Relaxed structures from a DFT study of interstitial H near the interface of amorphous Al2O3 on amorphous InGa3Zn2O8

They can include metastable forms and reference structures, such as a clean host or a free molecule. Learned potentials proposed many of the starting structures, and made any amorphous part.

A periodic cell (Al52Ga30HIn10O158Zn20, charge -1), relaxed in HSE06:
271
Lattice="11 0 0 0 11 0 0 0 25.3497" pbc="T T T"
H 9.813 5.133 0.128
Ga 8.416 4.185 0.23
O 7.876 9.317 0.197
In 2.703 3.965 0.282
O 0.32 9.963 0.258
Zn 7.343 0.229 0.535
Zn 3.648 0.783 0.644
O 5.617 7.254 0.698
Ga 9.6 9.125 0.915
Ga 3.596 7.352 0.972
O 3.826 5.486 1.148
O 5.82 3.264 1.177
Ga 5.783 5.332 1.226
In 0.197 6.271 1.212
O 1.624 7.814 1.174
O 9.027 3.044 1.55
O 7.686 5.415 1.462
O 2.973 2.393 1.642
Zn 10.952 2.992 1.567
O 0.342 1.084 1.697
O 3.306 10.255 1.749
Zn 1.476 9.786 1.857
O 6.268 0.415 2.179
O 8.982 10.507 2.154
O 9.847 7.705 2.28
O 0.592 4.597 2.406
Ga 6.03 2.166 2.588
O 3.902 7.933 2.795
Zn 8.238 6.576 2.914
Ga 10.28 0.441 3.057
Zn 8.448 3.914 3.126
O 5.746 5.667 3.099
O 7.178 8.11 3.263
Ga 2.767 2.075 3.413
Ga 5.533 7.438 3.541
O 0.341 9.857 3.526
Ga 3.796 9.954 3.474
In 7.23 10.116 3.484
O 7.279 2.526 3.899
O 4.614 2.57 3.856
O 0.924 6.802 3.899
Ga 10.664 8.123 3.929
Zn 4.565 4.58 3.985
O 2.773 0.427 4.13
Ga 1.169 4.892 4.123
O 10.023 1.763 4.327
Zn 2.757 7.223 4.329
O 8.659 5.324 4.368
O 5.343 9.818 4.436
O 1.73 3.037 4.547
O 2.984 5.298 4.791
O 8.508 10.719 5.001
O 2.855 9.011 5.061
Zn 1.478 10.416 5.087
Ga 8.282 1.584 5.171
O 4.99 7.328 5.313
Ga 5.397 2.486 5.58
O 9.979 8.07 5.605
O 5.834 4.274 5.704
Zn 10.678 2.898 5.835
O 0.439 4.717 5.857
O 6.592 1.216 6.093
Ga 4.466 8.948 6.051
In 7.754 4.988 6.23
O 8.721 2.889 6.495
Zn 4.747 5.87 6.469
In 2.369 3.91 6.552
Zn 10.667 6.382 6.58
In 9.067 9.617 6.702
O 0.49 10.343 6.688
O 3.966 2.465 6.758
O 4.487 10.507 7.068
O 7.055 9.226 7.287
Ga 6.279 10.871 7.35
O 0.93 2.471 7.454
O 9.115 5.785 7.49
O 1.257 7.106 7.479
O 6.25 6.055 7.701
Zn 1.493 0.593 7.788
O 3.553 5.119 7.79
Ga 0.798 8.8 7.76
O 4.127 8.118 7.892
O 8.844 0.297 8.108
Ga 4.419 1.953 8.459
In 8.025 2.242 8.477
O 10.059 8.872 8.474
O 6.107 1.198 8.695
Zn 2.803 6.737 8.715
In 6.125 7.87 8.812
Ga 3.822 9.839 8.771
O 1.956 9.642 8.865
O 3.133 0.788 8.953
Ga 5.425 4.863 8.985
O 7.099 4.01 9.063
Ga 0.344 2.748 9.217
Zn 8.752 5.137 9.244
O 9.63 3.243 9.539
O 0.215 0.906 9.744
O 4.473 3.323 9.675
O 5.446 9.727 9.709
Ga 9.568 10.957 9.806
O 1.579 3.949 9.872
Ga 9.456 7.927 9.918
O 4.853 6.314 10.019
O 7.735 7.359 10.006
Zn 1.875 0.082 10.395
O 10.007 6.25 10.399
Zn 6.3 0.269 10.569
O 8.204 1.028 10.593
O 2.031 6.926 10.624
Ga 3.059 3.348 10.85
O 9.781 9.485 10.998
In 0.682 5.4 11.201
O 2.956 9.788 11.296
O 2.448 1.741 11.55
In 9.165 2.593 11.693
Zn 7.857 6.304 11.749
Ga 4.465 6.344 11.815
Ga 2.197 8.265 11.901
O 5.329 1.003 12.095
O 10.965 3.558 12.075
O 8.181 4.433 12.149
O 3.567 4.653 12.066
Zn 3.694 0.111 12.519
O 6.1 6.872 12.466
O 10.316 1.048 12.832
Ga 1.097 1.484 12.839
Ga 9.866 9.091 12.846
O 3.506 7.468 12.987
O 8.52 7.826 12.98
O 0.637 8.314 12.999
O 0.68 5.635 13.302
Ga 6.213 1.817 13.442
O 2.008 0.005 13.534
O 8.054 2.077 13.629
Ga 6.769 8.217 13.574
O 6.013 3.626 13.713
Al 0.161 4.048 13.838
Zn 4.142 4.096 13.783
Al 7.841 4.062 13.84
O 6.589 10.008 13.816
O 1.388 2.782 14.038
Al 0.739 7.05 14.28
O 9.735 10.003 14.438
Ga 9.463 0.923 14.589
O 9.551 4.007 14.595
O 7.525 5.572 14.809
Al 3.78 7.485 14.85
O 4.236 5.683 15.016
O 5.551 1.324 15.148
O 5.817 7.579 15.122
O 3.445 9.28 15.121
Al 2.078 10.439 15.185
O 2.127 6.792 15.274
O 10.367 7.258 15.326
Al 6.51 10.806 15.356
O 3.34 3.409 15.518
Al 5.908 5.759 15.641
Al 8.813 6.461 15.734
Al 1.514 2.499 15.816
Al 2.567 5.11 15.847
O 8.108 0.347 15.922
O 10.59 1.895 15.866
O 0.863 4.28 15.867
Al 9.998 8.969 15.927
O 2.337 0.948 16.042
O 0.719 9.623 16.042
O 8.327 8.187 16.097
Al 4.84 2.67 16.183
Al 9.881 3.545 16.378
O 5.873 4.097 16.501
O 5.802 9.751 16.546
Al 6.667 8.175 16.758
Al 4.139 9.315 16.791
O 8.188 2.843 16.94
O 9.082 5.16 16.931
O 4.103 7.594 16.996
O 6.783 6.328 17.183
Al 7.416 4.391 17.351
Al 8.059 1.184 17.493
O 2.664 5.273 17.588
O 2.931 10.174 17.6
O 4.4 1.899 17.662
O 1.644 2.558 17.762
Al 1.197 9.594 17.782
Al 2.768 1 17.907
Al 2.937 6.939 18.134
O 10.302 9.098 18.138
O 10.433 3.463 18.201
O 6.65 0.56 18.334
Al 1.304 4.32 18.342
O 1.494 7.932 18.253
O 9.491 0.825 18.464
Al 0.042 1.802 18.538
O 6.974 8.472 18.479
O 0.996 0.204 18.572
O 0.24 5.714 18.604
Al 7.367 6.78 18.95
Al 9.594 5.035 18.967
Al 10.858 7.413 19
O 7.654 4.703 19.077
O 9.108 6.821 19.11
Al 5.244 1.468 19.191
Al 9.597 10.273 19.343
O 4.758 9.277 19.509
Al 6.478 9.931 19.469
O 3.456 0.881 19.649
O 3.583 6.744 19.736
O 2.027 4.231 20.044
O 6.048 6.337 20.038
O 6.091 2.777 20.13
O 0.598 1.904 20.247
O 8.11 10.142 20.207
Al 1.137 0.147 20.461
Al 6.245 4.584 20.468
Al 5.006 7.771 20.524
O 5.717 0.322 20.565
O 2.204 9.7 20.566
Al 3.903 10.401 20.644
O 9.925 4.691 20.718
O 0.289 7.444 20.721
Al 3.092 5.459 20.808
O 10.582 10.324 20.768
Al 1.469 3.022 21.236
O 4.51 4.534 21.346
O 6.433 8.605 21.293
Al 6.703 1.56 21.498
Al 1.852 8.138 21.526
Al 0.245 5.767 21.604
O 8.376 2.187 21.821
O 3.758 8.22 21.817
Al 8.887 3.948 21.933
O 7.332 4.822 21.911
O 2.005 6.282 21.905
Al 7.742 9.566 21.856
O 1.148 0.394 22.248
O 2.85 2.389 22.178
O 0.717 4.055 22.396
O 4.007 10.882 22.483
Al 4.306 3.287 22.583
Al 10.751 10.2 22.585
O 7.096 0.035 22.695
O 9.224 9.03 22.713
O 5.761 2.336 22.785
Al 2.609 0.814 23.017
O 10.186 5.988 23.013
O 0.949 8.844 23.036
O 5.207 6.43 23.328
Al 6.725 5.681 23.357
Al 4.346 7.905 23.423
Al 8.842 1.733 23.532
Al 5.486 10.813 23.488
O 9.393 3.509 23.639
Al 9.443 7.455 23.568
O 10.128 0.535 23.844
Al 0.058 4.226 24.022
O 7.753 7.025 23.992
O 5.562 9.113 24.022
O 4.206 3.436 24.326
O 6.826 4.379 24.556
O 3.047 8.049 24.61
O 2.191 0.658 24.682
Al 5.924 2.652 24.703
O 7.649 1.822 24.816
Al 1.218 8.464 24.779
O 5.275 0.849 24.915
O 0.542 2.742 25.014
O 1.197 5.248 24.983
O 10.4 7.759 25.039
Al 6.702 8.13 24.979
Al 0.479 0.873 25.182

A periodic cell (Al52Ga30HIn10O158Zn20, charge -1), relaxed in HSE06:
271
Lattice="11 0 0 0 11 0 0 0 25.3497" pbc="T T T"
O 10.001 4.826 0.008
Ga 8.371 3.82 0.206
O 7.934 9.344 0.194
In 2.611 4.179 0.292
O 0.296 9.929 0.259
H 8.124 6.141 0.567
Zn 7.606 0.306 0.657
Zn 3.579 0.876 0.661
O 5.673 7.315 0.702
Ga 9.635 9.035 0.936
Ga 3.616 7.4 0.979
O 5.939 3.331 1.208
Ga 5.812 5.367 1.162
O 3.923 5.554 1.191
In 0.287 6.086 1.178
O 1.629 7.783 1.164
O 7.822 5.582 1.294
Zn 10.939 2.992 1.464
O 2.972 2.483 1.645
O 0.355 1.063 1.681
O 8.922 2.866 1.676
O 3.331 10.267 1.725
Zn 1.494 9.823 1.841
O 9.021 10.501 2.146
O 6.398 0.478 2.196
O 9.887 7.632 2.276
Ga 6.197 2.232 2.622
O 0.16 4.512 2.662
O 3.968 7.956 2.786
O 5.926 5.665 3.047
Ga 10.31 0.457 3.057
Zn 8.293 6.48 3.054
O 7.272 8.092 3.282
Ga 2.841 2.102 3.405
Zn 8.956 3.68 3.385
Ga 5.607 7.439 3.492
O 0.364 9.855 3.521
Ga 3.835 9.968 3.452
In 7.283 10.109 3.494
O 4.696 2.587 3.834
Zn 4.676 4.608 3.934
O 1.004 6.775 3.895
Ga 10.728 8.086 3.897
O 7.323 2.557 4.038
O 2.816 0.439 4.113
Ga 1.18 4.866 4.153
O 10.021 1.839 4.304
Zn 2.828 7.209 4.315
O 8.735 5.244 4.44
O 5.392 9.831 4.409
O 1.789 3.025 4.571
O 3.058 5.274 4.739
O 2.908 9.01 5.038
O 8.591 10.711 5.003
Zn 1.528 10.408 5.069
Ga 8.317 1.548 5.253
O 5.043 7.324 5.267
Ga 5.492 2.49 5.552
O 10.03 8.038 5.579
O 5.869 4.294 5.703
Zn 10.727 2.896 5.906
O 0.514 4.703 5.913
Ga 4.524 8.945 6.021
O 6.644 1.202 6.163
In 7.775 4.963 6.289
Zn 4.779 5.883 6.444
In 2.452 3.876 6.531
O 8.791 2.856 6.553
Zn 10.706 6.366 6.591
O 4.05 2.451 6.742
In 9.105 9.567 6.697
O 0.534 10.323 6.675
O 4.535 10.491 7.058
O 7.088 9.193 7.273
Ga 6.323 10.842 7.396
O 0.981 2.447 7.472
O 9.155 5.781 7.514
O 1.308 7.088 7.477
O 6.274 6.058 7.693
Ga 0.841 8.78 7.749
Zn 1.522 0.569 7.786
O 3.612 5.103 7.783
O 4.161 8.102 7.862
O 8.851 0.252 8.124
Ga 4.454 1.935 8.451
In 8.04 2.209 8.509
O 10.1 8.827 8.456
O 6.128 1.17 8.736
Zn 2.843 6.721 8.715
Ga 3.85 9.819 8.744
In 6.149 7.851 8.809
O 3.164 0.769 8.941
O 1.989 9.622 8.866
O 7.11 4.001 9.007
Ga 5.421 4.851 8.954
Ga 0.366 2.731 9.226
Zn 8.78 5.112 9.259
O 9.648 3.223 9.552
O 4.49 3.304 9.672
O 5.469 9.707 9.695
O 0.234 0.888 9.751
Ga 9.583 10.945 9.823
O 1.593 3.938 9.88
Ga 9.482 7.902 9.905
O 4.856 6.301 10.006
O 7.756 7.347 10.007
Zn 1.906 0.07 10.389
O 10.025 6.233 10.413
Zn 6.303 0.247 10.59
O 8.216 1.018 10.604
O 2.056 6.914 10.632
Ga 3.077 3.33 10.844
O 9.791 9.462 10.992
In 0.705 5.388 11.211
O 2.967 9.776 11.312
O 2.452 1.731 11.55
In 9.17 2.589 11.704
Zn 7.854 6.301 11.746
Ga 4.455 6.34 11.801
Ga 2.195 8.259 11.909
O 5.325 0.992 12.1
O 10.964 3.555 12.087
O 8.165 4.425 12.143
O 3.566 4.645 12.06
Zn 3.692 0.101 12.536
O 6.09 6.869 12.456
O 10.31 1.038 12.831
Ga 1.091 1.479 12.833
Ga 9.858 9.077 12.845
O 3.5 7.455 12.993
O 8.509 7.817 12.986
O 0.632 8.308 13.005
O 0.685 5.631 13.31
Ga 6.205 1.815 13.444
O 1.999 0.001 13.535
O 8.046 2.075 13.634
Ga 6.754 8.206 13.573
O 5.999 3.622 13.716
Zn 4.125 4.098 13.784
Al 7.825 4.063 13.837
O 6.57 9.996 13.815
Al 0.157 4.048 13.854
O 1.376 2.771 14.038
Al 0.729 7.047 14.289
O 9.71 9.995 14.434
Ga 9.447 0.913 14.586
O 9.534 4.019 14.596
O 7.501 5.569 14.81
Al 3.766 7.481 14.851
O 4.216 5.678 15.023
O 5.534 1.316 15.142
O 5.794 7.574 15.123
O 3.425 9.274 15.128
Al 2.056 10.433 15.185
O 2.114 6.794 15.29
O 10.349 7.252 15.327
Al 6.491 10.796 15.354
O 3.32 3.405 15.516
Al 5.886 5.755 15.645
Al 8.795 6.452 15.729
Al 1.49 2.498 15.816
O 8.086 0.338 15.926
O 10.563 1.897 15.856
O 0.849 4.28 15.852
Al 2.552 5.107 15.856
Al 9.973 8.964 15.928
O 2.295 0.943 16.045
O 0.693 9.622 16.038
O 8.304 8.175 16.099
Al 4.818 2.663 16.17
Al 9.846 3.535 16.376
O 5.846 4.09 16.503
O 5.78 9.747 16.549
Al 6.642 8.169 16.762
Al 4.117 9.311 16.799
O 8.156 2.837 16.945
O 9.047 5.153 16.936
O 4.092 7.591 17.015
O 6.751 6.324 17.19
Al 7.381 4.384 17.361
Al 8.031 1.178 17.495
O 4.358 1.879 17.634
O 2.648 5.264 17.602
O 2.902 10.172 17.598
O 1.62 2.562 17.771
Al 1.169 9.597 17.778
Al 2.728 0.994 17.902
Al 2.912 6.937 18.14
O 10.274 9.097 18.129
O 10.406 3.457 18.188
O 1.471 7.935 18.236
O 6.617 0.566 18.342
Al 1.281 4.32 18.357
O 9.469 0.823 18.461
O 6.953 8.47 18.485
O 0.972 0.209 18.578
Al 0.016 1.805 18.553
O 0.212 5.716 18.562
Al 9.576 5.033 18.942
Al 7.344 6.775 18.952
Al 10.841 7.409 18.984
O 7.61 4.706 19.087
O 9.087 6.814 19.116
Al 5.183 1.46 19.161
Al 9.573 10.271 19.338
O 4.731 9.29 19.51
Al 6.455 9.929 19.476
O 3.427 0.88 19.645
O 3.532 6.757 19.758
O 6.01 6.364 20.042
O 5.957 2.816 20.087
O 1.954 4.261 20.09
O 8.087 10.146 20.206
O 0.575 1.915 20.265
Al 1.115 0.153 20.471
Al 6.158 4.612 20.467
Al 4.973 7.791 20.53
O 5.684 0.331 20.571
O 2.186 9.71 20.579
O 9.93 4.624 20.671
O 0.305 7.428 20.69
Al 3.878 10.41 20.659
Al 3.037 5.484 20.841
O 10.565 10.314 20.756
Al 1.411 3.039 21.289
O 6.391 8.659 21.307
Al 6.582 1.636 21.416
O 4.454 4.567 21.381
Al 1.831 8.14 21.532
O 8.27 2.12 21.601
Al 0.204 5.763 21.605
Al 8.795 3.864 21.785
O 3.739 8.235 21.825
O 7.276 4.802 21.888
Al 7.722 9.598 21.861
O 1.968 6.293 21.965
O 2.807 2.407 22.218
O 1.117 0.394 22.257
O 0.691 4.085 22.483
O 4.002 10.912 22.496
Al 4.248 3.33 22.633
Al 10.717 10.173 22.57
O 9.187 9.01 22.688
O 7.152 0.112 22.76
O 5.716 2.364 22.784
O 10.056 6.021 22.882
Al 2.577 0.813 23.036
O 0.929 8.838 23.034
Al 8.645 1.54 23.347
O 5.252 6.487 23.322
O 9.254 3.308 23.413
Al 6.752 5.693 23.356
Al 4.364 7.949 23.421
Al 5.478 10.897 23.528
Al 9.435 7.455 23.559
O 10.013 0.436 23.779
Al 10.786 3.979 23.991
O 5.57 9.181 24.017
O 7.761 7.03 24.071
O 4.185 3.52 24.371
O 6.813 4.409 24.584
O 3.055 8.049 24.604
O 2.147 0.6 24.69
Al 5.846 2.692 24.733
O 7.658 1.892 24.828
Al 1.205 8.456 24.783
O 5.214 0.94 24.926
O 0.365 2.582 24.925
O 10.432 7.705 25.015
Al 6.714 8.215 24.971
Al 0.412 0.794 25.147

A periodic cell (Al52Ga30HIn10O158Zn20, net moment 1 μB), relaxed in HSE06:
271
Lattice="11 0 0 0 11 0 0 0 25.3497" pbc="T T T"
Ga 8.291 3.749 0.136
O 7.872 9.348 0.188
O 0.279 9.897 0.242
In 2.536 3.894 0.376
H 8.55 6.207 0.351
Zn 7.486 0.259 0.679
Zn 3.597 0.691 0.666
O 5.617 7.175 0.681
Ga 9.588 9.092 0.918
Ga 5.538 5.228 0.954
O 8.832 5.553 1.011
Ga 3.475 7.354 0.962
O 3.681 5.47 1.092
O 5.799 3.178 1.173
O 1.55 7.767 1.166
In 0.105 6.237 1.333
Zn 10.973 2.861 1.639
O 9.03 2.975 1.594
O 0.321 0.969 1.713
O 2.959 2.314 1.659
O 3.297 10.12 1.712
Zn 1.437 9.774 1.875
O 8.971 10.536 2.112
O 6.265 0.353 2.179
O 9.863 7.763 2.316
O 0.678 4.482 2.369
Ga 6.04 2.1 2.614
O 3.943 7.823 2.732
O 5.995 5.523 2.777
Zn 8.305 6.437 2.901
Ga 10.258 0.386 3.143
O 7.237 8.025 3.054
Ga 5.612 7.302 3.326
Zn 8.771 3.591 3.367
Ga 3.848 9.879 3.435
Ga 2.83 2.034 3.455
In 7.28 10.028 3.485
O 0.365 9.848 3.575
O 4.653 2.548 3.848
O 0.945 6.734 3.789
O 7.29 2.426 3.915
Zn 4.785 4.591 3.926
Ga 10.719 8.095 3.961
O 2.851 0.355 4.094
Ga 1.263 4.816 4.092
O 9.983 1.893 4.241
O 8.714 5.221 4.31
Zn 2.796 7.143 4.267
O 5.413 9.745 4.372
O 1.762 2.967 4.571
O 3.095 5.232 4.644
O 8.676 10.687 4.912
O 2.954 8.917 4.99
O 5.147 7.214 5.141
Zn 1.603 10.346 5.118
Ga 8.291 1.512 5.223
Ga 5.459 2.446 5.573
O 5.901 4.25 5.615
O 10.025 8.011 5.621
O 0.52 4.718 5.819
Zn 10.682 2.929 5.898
Ga 4.605 8.844 5.96
O 6.623 1.125 6.08
In 7.799 4.974 6.234
Zn 4.805 5.867 6.423
O 8.735 2.856 6.494
In 2.427 3.871 6.545
Zn 10.746 6.346 6.617
O 4.026 2.435 6.739
In 9.125 9.579 6.705
O 0.6 10.294 6.709
O 4.532 10.436 6.976
O 7.098 9.17 7.21
Ga 6.304 10.809 7.381
O 0.943 2.491 7.456
O 9.191 5.716 7.483
O 1.331 7.071 7.49
O 6.318 6.005 7.649
O 3.633 5.092 7.741
Zn 1.493 0.623 7.772
O 4.231 8.039 7.759
Ga 0.868 8.763 7.811
O 8.862 0.263 8.084
Ga 4.435 1.919 8.452
In 8.039 2.218 8.498
O 10.118 8.859 8.487
O 6.121 1.167 8.687
Zn 2.89 6.71 8.702
Ga 3.866 9.777 8.655
In 6.192 7.822 8.769
O 3.145 0.726 8.888
Ga 5.455 4.831 8.954
O 2.059 9.491 8.955
O 7.128 3.996 9.09
Ga 0.37 2.748 9.24
Zn 8.79 5.13 9.257
O 9.646 3.219 9.541
O 5.486 9.698 9.612
O 0.266 0.876 9.712
O 4.494 3.296 9.658
O 1.623 3.964 9.843
Ga 9.602 10.935 9.789
Ga 9.504 7.915 9.935
O 4.872 6.306 9.96
O 7.789 7.305 9.977
Zn 1.934 0.046 10.376
O 10.084 6.245 10.376
Zn 6.296 0.238 10.563
O 8.218 1.001 10.572
O 2.164 6.921 10.664
Ga 3.092 3.355 10.836
O 9.8 9.476 11.007
In 0.765 5.426 11.169
O 2.991 9.82 11.378
O 2.457 1.771 11.551
In 9.138 2.587 11.667
Zn 7.836 6.308 11.749
Ga 4.427 6.379 11.756
Ga 2.216 8.297 11.928
O 10.987 3.536 11.987
O 3.567 4.673 12.05
O 5.341 1.027 12.076
O 8.227 4.456 12.172
O 6.074 6.909 12.417
Zn 3.69 0.18 12.548
Ga 1.094 1.572 12.835
O 10.312 1.111 12.855
Ga 9.863 9.09 12.855
O 3.507 7.468 13.005
O 8.506 7.834 12.981
O 0.645 8.322 13.015
O 0.638 5.641 13.29
Ga 6.206 1.863 13.421
O 1.986 0.098 13.544
Ga 6.746 8.239 13.541
O 8.046 2.115 13.639
O 6.011 3.669 13.704
Al 0.066 4.053 13.693
Zn 4.142 4.153 13.778
O 6.582 10.03 13.795
Al 7.842 4.081 13.852
O 1.302 2.87 14.094
Al 0.73 7.048 14.285
O 9.736 10.024 14.437
Ga 9.469 0.947 14.593
O 9.571 4.034 14.618
O 7.527 5.596 14.816
Al 3.764 7.496 14.837
O 4.238 5.707 15.041
O 5.543 1.359 15.13
O 5.804 7.612 15.104
O 3.395 9.302 15.1
Al 2.039 10.482 15.164
O 2.117 6.778 15.28
O 10.363 7.28 15.338
Al 6.507 10.843 15.323
O 3.332 3.431 15.512
Al 5.91 5.79 15.638
Al 8.803 6.494 15.743
O 8.101 0.372 15.916
O 10.576 1.905 15.91
Al 1.488 2.517 15.86
Al 2.596 5.124 15.899
Al 9.992 8.995 15.932
O 2.332 0.965 16.061
O 8.315 8.218 16.102
O 0.713 9.661 16.051
Al 4.837 2.701 16.173
O 0.903 4.28 16.154
Al 9.894 3.572 16.405
O 5.87 4.127 16.498
O 5.783 9.808 16.525
Al 6.638 8.217 16.735
Al 4.116 9.367 16.731
O 9.063 5.186 16.945
O 8.177 2.876 16.954
O 4.119 7.658 17.011
O 6.76 6.378 17.183
Al 7.398 4.421 17.362
Al 8.072 1.217 17.474
O 2.73 5.316 17.639
O 2.964 10.201 17.649
O 4.404 1.946 17.667
O 1.642 2.529 17.824
Al 1.211 9.623 17.781
Al 2.779 1.028 17.924
O 10.29 9.113 18.122
O 10.401 3.464 18.227
Al 1.263 4.352 18.219
Al 2.966 6.989 18.156
O 1.502 7.961 18.24
O 6.641 0.625 18.327
O 9.462 0.817 18.492
O 6.942 8.544 18.461
O 0.984 0.2 18.607
Al 0.028 1.809 18.558
O 0.214 5.744 18.574
Al 7.354 6.844 18.925
Al 9.571 5.065 18.951
Al 10.851 7.44 18.951
O 7.608 4.782 19.085
O 9.094 6.869 19.096
Al 5.238 1.552 19.207
Al 9.564 10.248 19.342
Al 6.487 10.077 19.367
O 3.515 0.922 19.671
O 4.844 9.363 19.665
O 3.574 6.822 19.785
O 1.953 4.269 20.036
O 6.054 2.924 20.119
O 6.071 6.451 20.088
O 8.064 10.065 20.219
O 0.558 1.888 20.278
Al 1.074 0.146 20.484
Al 6.248 4.711 20.5
O 5.847 0.476 20.624
Al 5.018 7.835 20.639
O 2.191 9.738 20.589
O 9.89 4.7 20.677
O 0.291 7.491 20.671
Al 3.863 10.453 20.672
Al 3.031 5.491 20.78
O 10.528 10.322 20.783
Al 1.398 3.061 21.214
O 4.461 4.605 21.368
Al 6.667 1.845 21.455
Al 0.161 5.82 21.518
Al 1.828 8.14 21.52
O 6.355 8.567 21.645
O 1.917 6.254 21.913
O 3.691 8.231 21.872
Al 7.706 9.568 21.878
O 8.341 2.34 21.965
O 7.288 4.878 22.014
Al 8.968 4.206 22.122
O 2.771 2.445 22.219
O 1.107 0.373 22.283
O 0.533 4.003 22.398
O 4.012 10.942 22.471
Al 4.216 3.381 22.617
Al 10.724 10.165 22.586
O 9.188 9.052 22.716
O 5.711 2.451 22.828
O 9.906 6.04 22.763
O 7.211 0.083 22.862
Al 2.574 0.83 23.026
O 0.893 8.801 23.03
Al 8.524 1.325 23.43
Al 6.673 5.761 23.422
O 5.128 6.43 23.4
Al 9.378 7.484 23.528
Al 4.307 7.93 23.46
Al 5.472 10.811 23.497
O 10.029 0.472 23.854
O 9.325 3.79 23.914
Al 0.086 4.001 24.063
O 7.723 7.053 24.108
O 5.465 9.159 24.139
O 4.096 3.473 24.38
O 2.977 8.019 24.61
O 2.163 0.575 24.684
Al 5.731 2.597 24.739
O 6.678 4.565 24.795
Al 1.146 8.396 24.772
O 5.197 0.861 24.89
O 7.605 1.92 24.853
O 0.556 2.602 25.041
O 10.348 7.684 25.008
Al 6.649 8.19 25.033
O 0.954 5.162 25.051
Al 0.442 0.756 25.191
